Relaxed structures from a DFT study of these cases:
- Ir (Fm-3m)
- pseudomorphic Ir on Zr(0001)

They can include metastable forms and reference structures, such as a clean host or a free molecule. Learned potentials proposed many of the starting structures, and made any amorphous part.

Whole layers (IrZr8, net moment 1 μB), relaxed in r2SCAN+rVV10 with the first 2 atoms held:
9
Lattice="3.2337 0 0 1.6168 2.8005 0 0 0 40" pbc="T T F"
Zr 0 0 2
Zr 3.234 1.867 4.569
Zr 1.618 2.797 7.171
Zr 3.235 1.86 9.735
Zr 1.619 2.791 12.31
Zr 3.236 1.856 14.865
Zr 1.619 2.788 17.413
Zr 3.236 1.855 20.164
Ir 1.619 2.789 21.896

Whole layers (IrZr8, net moment 1.3 μB), relaxed in r2SCAN+rVV10 with the first 2 atoms held:
9
Lattice="3.2337 0 0 1.6168 2.8005 0 0 0 40" pbc="T T F"
Zr 0 0 2
Zr 3.234 1.867 4.569
Zr 4.847 2.799 7.168
Zr 3.228 1.864 9.733
Zr 4.845 2.797 12.308
Zr 3.229 1.864 14.857
Zr 4.847 2.798 17.432
Zr 3.232 1.865 20.132
Ir 1.615 0.932 21.89

Whole layers (IrZr8), relaxed in PBEsol with the first 2 atoms held:
9
Lattice="3.1849 0 0 1.5924 2.7582 0 0 0 39.3964" pbc="T T F"
Zr 0 0 1.97
Zr 3.185 1.839 4.5
Zr 1.594 2.758 7.081
Zr 3.189 1.836 9.653
Zr 1.597 2.756 12.205
Zr 3.191 1.835 14.742
Zr 1.602 2.754 17.324
Zr 3.19 1.835 19.947
Ir 1.598 0.916 21.753

Whole layers (IrZr8), relaxed in rev-vdW-DF2 with the first 2 atoms held:
9
Lattice="3.2066 0 0 1.6033 2.777 0 0 0 39.6648" pbc="T T F"
Zr 0 0 1.983
Zr 3.207 1.851 4.531
Zr 0.004 0 7.126
Zr 3.216 1.851 9.714
Zr 0.011 0 12.281
Zr 3.219 1.851 14.834
Zr 0.015 0 17.433
Zr 3.221 1.852 20.072
Ir 1.617 0.926 21.888

Whole layers (IrZr8, net moment 0.3 μB), relaxed in RPBE with the first 2 atoms held:
9
Lattice="3.2599 0 0 1.63 2.8232 0 0 0 40.324" pbc="T T F"
Zr 0 0 2.016
Zr 3.26 1.882 4.606
Zr 0 0 7.236
Zr 3.259 1.882 9.843
Zr 3.259 0 12.451
Zr 3.26 1.884 15.035
Zr 3.26 0.002 17.65
Zr 3.26 1.884 20.376
Ir 1.63 0.943 22.159

Whole layers (Ir2Zr8, net moment 1.1 μB), relaxed in r2SCAN+rVV10 with the first 2 atoms held:
10
Lattice="3.2337 0 0 1.6168 2.8005 0 0 0 40" pbc="T T F"
Zr 0 0 2
Zr 3.234 1.867 4.569
Zr 1.613 2.793 7.171
Zr 3.226 1.853 9.739
Zr 1.607 2.782 12.304
Zr 3.222 1.845 14.869
Zr 1.605 2.776 17.428
Zr 3.222 1.841 20.081
Ir 1.605 0.907 21.991
Ir 3.222 1.84 23.848

Whole layers (Ir2Zr8, net moment 1 μB), relaxed in r2SCAN+rVV10 with the first 2 atoms held:
10
Lattice="3.2337 0 0 1.6168 2.8005 0 0 0 40" pbc="T T F"
Zr 0 0 2
Zr 3.234 1.867 4.569
Zr 0.003 0.002 7.171
Zr 3.24 1.87 9.739
Zr 0.008 0.005 12.303
Zr 3.244 1.873 14.87
Zr 0.013 0.008 17.429
Zr 3.249 1.876 20.079
Ir 1.632 0.943 21.988
Ir 0.017 0.01 23.855

Whole layers (Ir2Zr8, net moment 0.5 μB), relaxed in PBEsol with the first 2 atoms held:
10
Lattice="3.1849 0 0 1.5924 2.7582 0 0 0 39.3964" pbc="T T F"
Zr 0 0 1.97
Zr 3.185 1.839 4.5
Zr 4.77 2.756 7.084
Zr 3.17 1.833 9.655
Zr 4.758 2.752 12.201
Zr 3.161 1.832 14.758
Zr 4.752 2.752 17.31
Zr 3.16 1.836 19.866
Ir 1.568 0.917 21.902
Ir 3.16 1.836 23.73

Whole layers (Ir2Zr8, net moment 0.5 μB), relaxed in rev-vdW-DF2 with the first 2 atoms held:
10
Lattice="3.2066 0 0 1.6033 2.777 0 0 0 39.6648" pbc="T T F"
Zr 0 0 1.983
Zr 3.207 1.851 4.531
Zr 4.808 2.774 7.13
Zr 3.202 1.846 9.716
Zr 4.805 2.772 12.278
Zr 3.201 1.845 14.85
Zr 4.804 2.77 17.419
Zr 3.202 1.845 19.99
Ir 1.597 0.918 22.032
Ir 3.201 1.844 23.88

Whole layers (Ir2Zr8, net moment 0.8 μB), relaxed in RPBE with the first 2 atoms held:
10
Lattice="3.2599 0 0 1.63 2.8232 0 0 0 40.324" pbc="T T F"
Zr 0 0 2.016
Zr 3.26 1.882 4.606
Zr 1.629 2.823 7.239
Zr 3.259 1.881 9.848
Zr 4.888 2.822 12.444
Zr 3.258 1.88 15.047
Zr 4.888 2.821 17.645
Zr 3.258 1.88 20.279
Ir 1.627 0.938 22.291
Ir 3.257 1.879 24.146

Whole layers (Ir3Zr8, net moment 1.2 μB), relaxed in r2SCAN+rVV10 with the first 2 atoms held:
11
Lattice="3.2337 0 0 1.6168 2.8005 0 0 0 40" pbc="T T F"
Zr 0 0 2
Zr 3.234 1.867 4.569
Zr 1.622 2.797 7.168
Zr 3.244 1.861 9.74
Zr 1.63 2.793 12.302
Zr 3.25 1.859 14.864
Zr 1.635 2.793 17.446
Zr 3.252 1.86 20.033
Ir 1.636 0.926 21.977
Ir 3.253 1.859 23.854
Ir 1.636 2.793 25.581

Whole layers (Ir3Zr8, net moment 1.1 μB), relaxed in r2SCAN+rVV10 with the first 2 atoms held:
11
Lattice="3.2337 0 0 1.6168 2.8005 0 0 0 40" pbc="T T F"
Zr 0 0 2
Zr 3.234 1.867 4.569
Zr 3.232 0.006 7.168
Zr 3.231 1.879 9.738
Zr 3.231 0.015 12.301
Zr 3.231 1.885 14.863
Zr 3.232 0.02 17.443
Zr 3.233 1.888 20.04
Ir 1.616 0.955 21.978
Ir 3.233 1.889 23.839
Ir 1.616 0.955 25.581

Whole layers (Ir3Zr8, net moment 1.7 μB), relaxed in PBEsol with the first 2 atoms held:
11
Lattice="3.1849 0 0 1.5924 2.7582 0 0 0 39.3964" pbc="T T F"
Zr 0 0 1.97
Zr 3.185 1.839 4.5
Zr 3.183 0.005 7.083
Zr 3.181 1.849 9.655
Zr 3.18 0.013 12.199
Zr 3.179 1.854 14.752
Zr 3.178 0.018 17.327
Zr 3.178 1.856 19.878
Ir 1.586 0.936 21.853
Ir 3.179 1.855 23.75
Ir 1.586 0.936 25.531

Whole layers (Ir3Zr8, net moment 1.7 μB), relaxed in rev-vdW-DF2 with the first 2 atoms held:
11
Lattice="3.2066 0 0 1.6033 2.777 0 0 0 39.6648" pbc="T T F"
Zr 0 0 1.983
Zr 3.207 1.851 4.531
Zr 0 0 7.126
Zr 3.206 1.853 9.714
Zr 3.207 0.001 12.272
Zr 3.207 1.852 14.841
Zr 3.207 0.001 17.431
Zr 3.207 1.852 20
Ir 1.603 0.927 21.979
Ir 3.207 1.852 23.897
Ir 1.604 0.927 25.692

Whole layers (Ir3Zr8, net moment 1.6 μB), relaxed in RPBE with the first 2 atoms held:
11
Lattice="3.2599 0 0 1.63 2.8232 0 0 0 40.324" pbc="T T F"
Zr 0 0 2.016
Zr 3.26 1.882 4.606
Zr 1.63 2.822 7.237
Zr 3.261 1.88 9.848
Zr 1.631 2.821 12.444
Zr 3.261 1.88 15.043
Zr 1.631 2.82 17.66
Zr 3.261 1.88 20.288
Ir 1.631 0.939 22.255
Ir 3.261 1.88 24.165
Ir 1.631 0.939 25.943

Whole layers (IrZr8, net moment 1 μB), relaxed in r2SCAN+rVV10 with the first 2 atoms held:
9
Lattice="3.2337 0 0 1.6168 2.8005 0 0 0 40" pbc="T T F"
Zr 0 0 2
Zr 3.234 1.867 4.569
Zr 0 0 7.169
Zr 3.234 1.867 9.744
Zr 0.001 0 12.302
Zr 3.235 1.866 14.882
Zr 1.619 2.798 17.476
Ir 3.236 1.864 19.551
Zr 1.619 2.798 21.33

Whole layers (IrZr8, net moment 1.2 μB), relaxed in r2SCAN+rVV10 with the first 2 atoms held:
9
Lattice="3.2337 0 0 1.6168 2.8005 0 0 0 40" pbc="T T F"
Zr 0 0 2
Zr 3.234 1.867 4.569
Zr 1.617 2.8 7.173
Zr 3.234 1.866 9.745
Zr 1.617 2.799 12.297
Zr 3.234 1.865 14.899
Zr 1.617 2.798 17.45
Ir 3.235 1.864 19.54
Zr 1.618 0.93 21.381

Whole layers (IrZr8), relaxed in PBEsol with the first 2 atoms held:
9
Lattice="3.1849 0 0 1.5924 2.7582 0 0 0 39.3964" pbc="T T F"
Zr 0 0 1.97
Zr 3.185 1.839 4.5
Zr 0.002 0 7.083
Zr 3.189 1.839 9.657
Zr 0.006 0.001 12.203
Zr 3.193 1.839 14.769
Zr 0.009 0.001 17.354
Ir 3.195 1.839 19.459
Zr 0.01 0.001 21.272

Whole layers (IrZr8), relaxed in rev-vdW-DF2 with the first 2 atoms held:
9
Lattice="3.2066 0 0 1.6033 2.777 0 0 0 39.6648" pbc="T T F"
Zr 0 0 1.983
Zr 3.207 1.851 4.531
Zr 1.605 2.774 7.126
Zr 3.211 1.846 9.713
Zr 1.609 2.77 12.271
Zr 3.214 1.843 14.853
Zr 1.611 2.768 17.446
Ir 3.215 1.843 19.564
Zr 1.612 2.768 21.388

Whole layers (IrZr8, net moment 0.3 μB), relaxed in RPBE with the first 2 atoms held:
9
Lattice="3.2599 0 0 1.63 2.8232 0 0 0 40.324" pbc="T T F"
Zr 0 0 2.016
Zr 3.26 1.882 4.606
Zr 3.257 0.001 7.237
Zr 3.254 1.883 9.85
Zr 3.251 0.002 12.441
Zr 3.249 1.884 15.056
Zr 3.247 0.002 17.681
Ir 3.246 1.884 19.807
Zr 3.246 0.002 21.608
